Relaxed crystal structures

ZnV3O6 (R3), relaxed in r2SCAN:
{"group": "R3", "cell": {"a": 5.004, "c": 13.768}, "sites": [["Zn", "3a", 0, 0, 0.357], ["V", "3a", 0, 0, 0.1421], ["V", "3a", 0, 0, 0.6347], ["V", "3a", 0, 0, 0.8357], ["O", "9b", 0.3175, -0.0103, 0.2295], ["O", "9b", 0.6887, -0.0254, 0.7347]]}

Sr6Ge2V3O16 (I4/mmm), relaxed in r2SCAN:
{"group": "I4/mmm", "cell": {"a": 3.832, "c": 43.034}, "sites": [["Sr", "4e", 0, 0, 0.4554], ["Sr", "4e", 0, 0, 0.3659], ["Sr", "4e", 0, 0, 0.2807], ["V", "2a", 0, 0, 0], ["V", "4e", 0, 0, 0.0891], ["Ge", "4e", 0, 0, 0.1788], ["O", "4c", 0, 0.5, 0], ["O", "8g", 0, 0.5, 0.089], ["O", "8g", 0, 0.5, 0.1781], ["O", "4e", 0, 0, 0.0441], ["O", "4e", 0, 0, 0.1349], ["O", "4e", 0, 0, 0.2226]]}

Ba4Sr2Ti2V3O16 (I4/mmm), relaxed in r2SCAN:
{"group": "I4/mmm", "cell": {"a": 3.936, "c": 44.247}, "sites": [["Ba", "4e", 0, 0, 0.4556], ["Ba", "4e", 0, 0, 0.3664], ["Sr", "4e", 0, 0, 0.2803], ["V", "2a", 0, 0, 0], ["V", "4e", 0, 0, 0.0894], ["Ti", "4e", 0, 0, 0.1806], ["O", "4c", 0, 0.5, 0], ["O", "8g", 0, 0.5, 0.089], ["O", "8g", 0, 0.5, 0.1804], ["O", "4e", 0, 0, 0.0433], ["O", "4e", 0, 0, 0.1337], ["O", "4e", 0, 0, 0.2241]]}

Sr6Ti2V3O16 (I4/mmm), relaxed in SCAN:
{"group": "I4/mmm", "cell": {"a": 3.855, "c": 43.362}, "sites": [["Sr", "4e", 0, 0, 0.4561], ["Sr", "4e", 0, 0, 0.368], ["Sr", "4e", 0, 0, 0.2807], ["V", "2a", 0, 0, 0], ["V", "4e", 0, 0, 0.0881], ["Ti", "4e", 0, 0, 0.1782], ["O", "4c", 0, 0.5, 0], ["O", "8g", 0, 0.5, 0.0878], ["O", "8g", 0, 0.5, 0.1775], ["O", "4e", 0, 0, 0.0433], ["O", "4e", 0, 0, 0.1323], ["O", "4e", 0, 0, 0.2234]]}
